Relaxed crystal structures

Fe5Al (C2/m), relaxed in r2SCAN:
{"group": "C2/m", "cell": {"a": 8.848, "b": 2.957, "c": 5.811, "beta": 108.47}, "sites": [["Fe", "2a", 0, 0, 0], ["Fe", "4i", 0.3256, 0, 0.6719], ["Fe", "4i", 0.3329, 0, 0.161], ["Al", "2c", 0, 0, 0.5]]}
